Relaxed structures from a DFT study of CH3CH2CH2CH3 adsorbed on N/Ti-terminated TiN(100)

They can include metastable forms and reference structures, such as a clean host or a free molecule. Learned potentials proposed many of the starting structures, and made any amorphous part.

A slab (C4H10N48Ti48), relaxed in rev-vdW-DF2 with the first 48 atoms held:
110
Lattice="10.7848 0 0 -4.148 9.9552 0 0 0 25" pbc="T T F"
N 0.01 0 6
Ti 2.084 0.415 6
N 4.158 0.83 6
Ti 6.232 1.244 6
N 8.306 1.659 6
Ti -0.405 2.074 6
N 1.669 2.489 6
Ti 3.743 2.904 6
N 5.817 3.318 6
Ti 7.891 3.733 6
N -0.82 4.148 6
Ti 1.254 4.563 6
N 3.328 4.978 6
Ti 5.402 5.392 6
N 7.476 5.807 6
Ti -1.234 6.222 6
N 0.84 6.637 6
Ti 2.914 7.052 6
N 4.988 7.466 6
Ti 7.062 7.881 6
N -1.649 8.296 6
Ti 0.425 8.711 6
N 2.499 9.126 6
Ti 4.573 9.54 6
Ti 0.01 0 8.115
N 2.084 0.415 8.115
Ti 4.158 0.83 8.115
N 6.232 1.244 8.115
Ti 8.306 1.659 8.115
N -0.405 2.074 8.115
Ti 1.669 2.489 8.115
N 3.743 2.904 8.115
Ti 5.817 3.318 8.115
N 7.891 3.733 8.115
Ti -0.82 4.148 8.115
N 1.254 4.563 8.115
Ti 3.328 4.978 8.115
N 5.402 5.392 8.115
Ti 7.476 5.807 8.115
N -1.234 6.222 8.115
Ti 0.84 6.637 8.115
N 2.914 7.052 8.115
Ti 4.988 7.466 8.115
N 7.062 7.881 8.115
Ti -1.649 8.296 8.115
N 0.425 8.711 8.115
Ti 2.499 9.126 8.115
N 4.573 9.54 8.115
N 0.01 0 10.241
Ti 2.083 0.416 10.225
N 4.158 0.83 10.243
Ti 6.233 1.245 10.223
N 8.306 1.659 10.239
Ti -0.405 2.074 10.224
N 1.669 2.489 10.239
Ti 3.742 2.903 10.223
N 5.817 3.318 10.243
Ti 7.892 3.731 10.225
N -0.82 4.148 10.241
Ti 1.254 4.561 10.225
N 3.329 4.978 10.243
Ti 5.403 5.392 10.222
N 7.477 5.807 10.244
Ti -1.235 6.222 10.222
N 0.839 6.636 10.244
Ti 2.913 7.051 10.222
N 4.988 7.466 10.244
Ti 7.062 7.881 10.223
N -1.65 8.296 10.244
Ti 0.424 8.711 10.222
N 2.498 9.125 10.243
Ti 4.573 9.542 10.225
Ti 0.009 0 12.235
Ti 4.159 0.829 12.236
Ti 8.303 1.657 12.239
Ti 1.673 2.49 12.239
Ti 5.816 3.319 12.237
Ti -0.819 4.148 12.235
Ti 3.329 4.978 12.237
Ti 7.477 5.807 12.238
Ti 0.839 6.637 12.238
Ti 4.988 7.466 12.237
Ti -1.65 8.296 12.238
Ti 2.498 9.125 12.236
N 2.084 0.414 12.389
N 6.23 1.243 12.387
N -0.405 2.074 12.372
N 3.745 2.904 12.387
N 7.891 3.734 12.39
N 1.254 4.563 12.39
N 5.402 5.393 12.389
N -1.234 6.222 12.389
N 2.913 7.051 12.39
N 7.061 7.88 12.389
N 0.425 8.71 12.389
N 4.572 9.54 12.388
H 1.779 1.977 14.801
H 8.218 2.092 14.791
H 10.408 0.763 14.863
H -0.412 3.292 14.907
H 8.031 0.474 15.526
C 8.516 1.454 15.645
H 1.958 3.56 15.611
C 10.034 1.336 15.733
C 1.473 2.576 15.681
C -0.046 2.69 15.76
H 8.097 1.938 16.542
H 10.318 0.749 16.624
H 1.884 2.054 16.559
H -0.338 3.244 16.669

A slab (C4H10N48Ti48), relaxed in rev-vdW-DF2 with the first 48 atoms held:
110
Lattice="10.7848 0 0 -4.148 9.9552 0 0 0 25" pbc="T T F"
N 0.01 0 6
Ti 2.084 0.415 6
N 4.158 0.83 6
Ti 6.232 1.244 6
N 8.306 1.659 6
Ti -0.405 2.074 6
N 1.669 2.489 6
Ti 3.743 2.904 6
N 5.817 3.318 6
Ti 7.891 3.733 6
N -0.82 4.148 6
Ti 1.254 4.563 6
N 3.328 4.978 6
Ti 5.402 5.392 6
N 7.476 5.807 6
Ti -1.234 6.222 6
N 0.84 6.637 6
Ti 2.914 7.052 6
N 4.988 7.466 6
Ti 7.062 7.881 6
N -1.649 8.296 6
Ti 0.425 8.711 6
N 2.499 9.126 6
Ti 4.573 9.54 6
Ti 0.01 0 8.115
N 2.084 0.415 8.115
Ti 4.158 0.83 8.115
N 6.232 1.244 8.115
Ti 8.306 1.659 8.115
N -0.405 2.074 8.115
Ti 1.669 2.489 8.115
N 3.743 2.904 8.115
Ti 5.817 3.318 8.115
N 7.891 3.733 8.115
Ti -0.82 4.148 8.115
N 1.254 4.563 8.115
Ti 3.328 4.978 8.115
N 5.402 5.392 8.115
Ti 7.476 5.807 8.115
N -1.234 6.222 8.115
Ti 0.84 6.637 8.115
N 2.914 7.052 8.115
Ti 4.988 7.466 8.115
N 7.062 7.881 8.115
Ti -1.649 8.296 8.115
N 0.425 8.711 8.115
Ti 2.499 9.126 8.115
N 4.573 9.54 8.115
N 0.01 0 10.244
Ti 2.09 0.418 10.226
N 4.158 0.829 10.237
Ti 6.226 1.239 10.228
N 8.305 1.659 10.243
Ti -0.402 2.076 10.222
N 1.669 2.489 10.242
Ti 3.742 2.896 10.226
N 5.817 3.318 10.243
Ti 7.893 3.735 10.221
N -0.819 4.148 10.242
Ti 1.254 4.559 10.221
N 3.328 4.977 10.244
Ti 5.402 5.396 10.221
N 7.476 5.807 10.242
Ti -1.236 6.219 10.221
N 0.839 6.637 10.243
Ti 2.914 7.057 10.224
N 4.986 7.467 10.243
Ti 7.058 7.88 10.221
N -1.65 8.296 10.242
Ti 0.427 8.718 10.226
N 2.498 9.126 10.242
Ti 4.568 9.538 10.224
Ti 0.009 0 12.237
Ti 4.157 0.828 12.249
Ti 8.308 1.661 12.235
Ti 1.668 2.49 12.236
Ti 5.818 3.322 12.234
Ti -0.82 4.148 12.237
Ti 3.328 4.978 12.237
Ti 7.476 5.807 12.237
Ti 0.839 6.635 12.235
Ti 4.987 7.467 12.238
Ti -1.652 8.293 12.232
Ti 2.498 9.125 12.242
N 2.08 0.413 12.384
N 6.236 1.248 12.382
N -0.405 2.074 12.389
N 3.742 2.908 12.386
N 7.891 3.733 12.389
N 1.254 4.563 12.389
N 5.402 5.392 12.389
N -1.235 6.222 12.389
N 2.912 7.05 12.39
N 7.061 7.881 12.389
N 0.423 8.706 12.38
N 4.573 9.542 12.389
H 4.469 1.338 14.57
H 6.734 0.132 14.925
H -0.533 9.747 14.853
H 2.069 1.71 15.22
H 1.712 8.557 15.212
C 3.997 0.701 15.35
C 2.085 9.476 15.695
C 2.839 1.474 15.972
C 5.09 0.302 16.343
H 3.183 2.423 16.412
H 2.848 9.181 16.43
H 2.355 0.888 16.768
H 5.487 1.21 16.83
H 0.487 9.652 17.148

A slab (C4H10N48Ti48), relaxed in rev-vdW-DF2 with the first 48 atoms held:
110
Lattice="10.7848 0 0 -4.148 9.9552 0 0 0 25" pbc="T T F"
N 0.01 0 6
Ti 2.084 0.415 6
N 4.158 0.83 6
Ti 6.232 1.244 6
N 8.306 1.659 6
Ti -0.405 2.074 6
N 1.669 2.489 6
Ti 3.743 2.904 6
N 5.817 3.318 6
Ti 7.891 3.733 6
N -0.82 4.148 6
Ti 1.254 4.563 6
N 3.328 4.978 6
Ti 5.402 5.392 6
N 7.476 5.807 6
Ti -1.234 6.222 6
N 0.84 6.637 6
Ti 2.914 7.052 6
N 4.988 7.466 6
Ti 7.062 7.881 6
N -1.649 8.296 6
Ti 0.425 8.711 6
N 2.499 9.126 6
Ti 4.573 9.54 6
Ti 0.01 0 8.115
N 2.084 0.415 8.115
Ti 4.158 0.83 8.115
N 6.232 1.244 8.115
Ti 8.306 1.659 8.115
N -0.405 2.074 8.115
Ti 1.669 2.489 8.115
N 3.743 2.904 8.115
Ti 5.817 3.318 8.115
N 7.891 3.733 8.115
Ti -0.82 4.148 8.115
N 1.254 4.563 8.115
Ti 3.328 4.978 8.115
N 5.402 5.392 8.115
Ti 7.476 5.807 8.115
N -1.234 6.222 8.115
Ti 0.84 6.637 8.115
N 2.914 7.052 8.115
Ti 4.988 7.466 8.115
N 7.062 7.881 8.115
Ti -1.649 8.296 8.115
N 0.425 8.711 8.115
Ti 2.499 9.126 8.115
N 4.573 9.54 8.115
N 0.009 0 10.242
Ti 2.086 0.417 10.221
N 4.158 0.83 10.242
Ti 6.231 1.238 10.225
N 8.306 1.659 10.242
Ti -0.404 2.076 10.221
N 1.669 2.489 10.242
Ti 3.743 2.901 10.221
N 5.817 3.319 10.244
Ti 7.892 3.736 10.221
N -0.82 4.148 10.242
Ti 1.253 4.561 10.221
N 3.328 4.979 10.243
Ti 5.403 5.4 10.225
N 7.476 5.808 10.242
Ti -1.237 6.221 10.221
N 0.84 6.637 10.243
Ti 2.919 7.059 10.23
N 4.987 7.467 10.239
Ti 7.055 7.878 10.225
N -1.65 8.296 10.244
Ti 0.43 8.714 10.224
N 2.499 9.125 10.24
Ti 4.568 9.533 10.229
Ti 0.012 0.003 12.234
Ti 4.155 0.831 12.236
Ti 8.308 1.662 12.234
Ti 1.669 2.489 12.236
Ti 5.817 3.319 12.236
Ti -0.819 4.148 12.236
Ti 3.327 4.974 12.235
Ti 7.478 5.805 12.236
Ti 0.837 6.635 12.234
Ti 4.99 7.466 12.249
Ti -1.649 8.296 12.236
Ti 2.495 9.128 12.247
N 2.083 0.415 12.388
N 6.231 1.249 12.385
N -0.405 2.074 12.389
N 3.743 2.905 12.389
N 7.891 3.733 12.388
N 1.254 4.563 12.389
N 5.403 5.389 12.387
N -1.234 6.222 12.389
N 2.909 7.048 12.386
N 7.066 7.883 12.385
N 0.421 8.71 12.385
N 4.575 9.544 12.384
H 4.316 7.368 14.623
H 6.562 0.006 14.757
H 2.28 8.18 14.942
H 6.07 7.56 14.96
H 4.956 9.778 15.183
C 5.062 7.631 15.399
C 2.283 9.139 15.486
H 1.282 9.262 15.925
C 4.796 9.021 15.973
H 4.978 6.85 16.172
C 3.385 9.189 16.546
H 5.537 9.232 16.762
H 7.473 0.197 17.079
H 3.204 8.405 17.303

A slab (C4H10N48Ti48), relaxed in rev-vdW-DF2 with the first 48 atoms held:
110
Lattice="10.7848 0 0 -4.148 9.9552 0 0 0 25" pbc="T T F"
N 0.01 0 6
Ti 2.084 0.415 6
N 4.158 0.83 6
Ti 6.232 1.244 6
N 8.306 1.659 6
Ti -0.405 2.074 6
N 1.669 2.489 6
Ti 3.743 2.904 6
N 5.817 3.318 6
Ti 7.891 3.733 6
N -0.82 4.148 6
Ti 1.254 4.563 6
N 3.328 4.978 6
Ti 5.402 5.392 6
N 7.476 5.807 6
Ti -1.234 6.222 6
N 0.84 6.637 6
Ti 2.914 7.052 6
N 4.988 7.466 6
Ti 7.062 7.881 6
N -1.649 8.296 6
Ti 0.425 8.711 6
N 2.499 9.126 6
Ti 4.573 9.54 6
Ti 0.01 0 8.115
N 2.084 0.415 8.115
Ti 4.158 0.83 8.115
N 6.232 1.244 8.115
Ti 8.306 1.659 8.115
N -0.405 2.074 8.115
Ti 1.669 2.489 8.115
N 3.743 2.904 8.115
Ti 5.817 3.318 8.115
N 7.891 3.733 8.115
Ti -0.82 4.148 8.115
N 1.254 4.563 8.115
Ti 3.328 4.978 8.115
N 5.402 5.392 8.115
Ti 7.476 5.807 8.115
N -1.234 6.222 8.115
Ti 0.84 6.637 8.115
N 2.914 7.052 8.115
Ti 4.988 7.466 8.115
N 7.062 7.881 8.115
Ti -1.649 8.296 8.115
N 0.425 8.711 8.115
Ti 2.499 9.126 8.115
N 4.573 9.54 8.115
N 0.01 0 10.238
Ti 2.083 0.415 10.224
N 4.158 0.829 10.244
Ti 6.233 1.245 10.223
N 8.306 1.659 10.241
Ti -0.404 2.072 10.224
N 1.67 2.489 10.241
Ti 3.743 2.903 10.224
N 5.817 3.318 10.244
Ti 7.891 3.732 10.223
N -0.82 4.148 10.242
Ti 1.255 4.562 10.224
N 3.328 4.977 10.243
Ti 5.402 5.391 10.222
N 7.476 5.807 10.243
Ti -1.234 6.223 10.221
N 0.84 6.636 10.243
Ti 2.913 7.051 10.223
N 4.988 7.466 10.242
Ti 7.062 7.883 10.224
N -1.649 8.296 10.244
Ti 0.424 8.711 10.223
N 2.499 9.126 10.242
Ti 4.574 9.542 10.224
Ti 0.01 -0.001 12.237
Ti 4.159 0.829 12.238
Ti 8.306 1.659 12.236
Ti 1.669 2.487 12.238
Ti 5.818 3.318 12.239
Ti -0.821 4.15 12.234
Ti 3.328 4.977 12.238
Ti 7.476 5.807 12.238
Ti 0.84 6.637 12.238
Ti 4.988 7.464 12.235
Ti -1.649 8.295 12.238
Ti 2.498 9.126 12.236
N 2.084 0.414 12.387
N 6.232 1.244 12.391
N -0.406 2.074 12.375
N 3.743 2.903 12.39
N 7.891 3.734 12.39
N 1.253 4.562 12.391
N 5.402 5.392 12.389
N -1.234 6.222 12.388
N 2.914 7.052 12.39
N 7.062 7.879 12.389
N 0.425 8.71 12.389
N 4.573 9.54 12.381
H 10.711 0.002 14.742
H 8.952 1.751 14.934
H 0.641 2.476 14.89
H 4.083 9.259 15.06
H 1.892 1.344 15.479
C -0.159 0.609 15.67
C 0.878 1.728 15.668
C 9.188 1.108 15.807
C 4.019 9.935 15.928
H 7.138 0.367 15.978
H -4.087 9.852 16.484
H 0.889 2.256 16.634
H 9.119 1.773 16.686
H 4.199 9.336 16.834

A slab (C4H10N48Ti48), relaxed in rev-vdW-DF2 with the first 48 atoms held:
110
Lattice="10.7848 0 0 -4.148 9.9552 0 0 0 25" pbc="T T F"
N 0.01 0 6
Ti 2.084 0.415 6
N 4.158 0.83 6
Ti 6.232 1.244 6
N 8.306 1.659 6
Ti -0.405 2.074 6
N 1.669 2.489 6
Ti 3.743 2.904 6
N 5.817 3.318 6
Ti 7.891 3.733 6
N -0.82 4.148 6
Ti 1.254 4.563 6
N 3.328 4.978 6
Ti 5.402 5.392 6
N 7.476 5.807 6
Ti -1.234 6.222 6
N 0.84 6.637 6
Ti 2.914 7.052 6
N 4.988 7.466 6
Ti 7.062 7.881 6
N -1.649 8.296 6
Ti 0.425 8.711 6
N 2.499 9.126 6
Ti 4.573 9.54 6
Ti 0.01 0 8.115
N 2.084 0.415 8.115
Ti 4.158 0.83 8.115
N 6.232 1.244 8.115
Ti 8.306 1.659 8.115
N -0.405 2.074 8.115
Ti 1.669 2.489 8.115
N 3.743 2.904 8.115
Ti 5.817 3.318 8.115
N 7.891 3.733 8.115
Ti -0.82 4.148 8.115
N 1.254 4.563 8.115
Ti 3.328 4.978 8.115
N 5.402 5.392 8.115
Ti 7.476 5.807 8.115
N -1.234 6.222 8.115
Ti 0.84 6.637 8.115
N 2.914 7.052 8.115
Ti 4.988 7.466 8.115
N 7.062 7.881 8.115
Ti -1.649 8.296 8.115
N 0.425 8.711 8.115
Ti 2.499 9.126 8.115
N 4.573 9.54 8.115
N 0.01 0 10.243
Ti 2.084 0.413 10.222
N 4.158 0.829 10.243
Ti 6.232 1.246 10.221
N 8.306 1.659 10.243
Ti -0.405 2.074 10.222
N 1.669 2.489 10.243
Ti 3.743 2.905 10.223
N 5.817 3.319 10.243
Ti 7.89 3.734 10.221
N -0.82 4.148 10.243
Ti 1.255 4.566 10.225
N 3.328 4.977 10.238
Ti 5.4 5.395 10.226
N 7.476 5.808 10.244
Ti -1.232 6.223 10.224
N 0.84 6.637 10.24
Ti 2.914 7.05 10.225
N 4.988 7.467 10.24
Ti 7.06 7.881 10.225
N -1.65 8.295 10.244
Ti 0.425 8.708 10.223
N 2.499 9.126 10.24
Ti 4.574 9.538 10.224
Ti 0.01 0 12.238
Ti 4.158 0.83 12.237
Ti 8.306 1.66 12.237
Ti 1.669 2.487 12.236
Ti 5.817 3.317 12.237
Ti -0.821 4.147 12.236
Ti 3.327 4.977 12.236
Ti 7.478 5.807 12.237
Ti 0.841 6.637 12.241
Ti 4.986 7.467 12.243
Ti -1.649 8.296 12.238
Ti 2.498 9.13 12.23
N 2.084 0.415 12.389
N 6.232 1.245 12.388
N -0.405 2.074 12.389
N 3.743 2.902 12.389
N 7.892 3.733 12.389
N 1.254 4.561 12.385
N 5.404 5.39 12.387
N -1.235 6.221 12.391
N 2.913 7.053 12.372
N 7.063 7.881 12.389
N 0.426 8.712 12.39
N 4.572 9.542 12.389
H 5.165 6.831 14.715
H 3.184 5.152 14.77
H 1.83 7.316 14.902
H 0.793 5.865 14.999
H 3.987 8.089 15.21
C 1.591 6.43 15.511
C 4.682 7.321 15.582
C 2.82 5.553 15.739
H 5.476 7.837 16.141
H 2.529 4.666 16.325
C 3.981 6.267 16.44
H 1.178 6.787 16.468
H 4.724 5.516 16.757
H 3.603 6.735 17.366
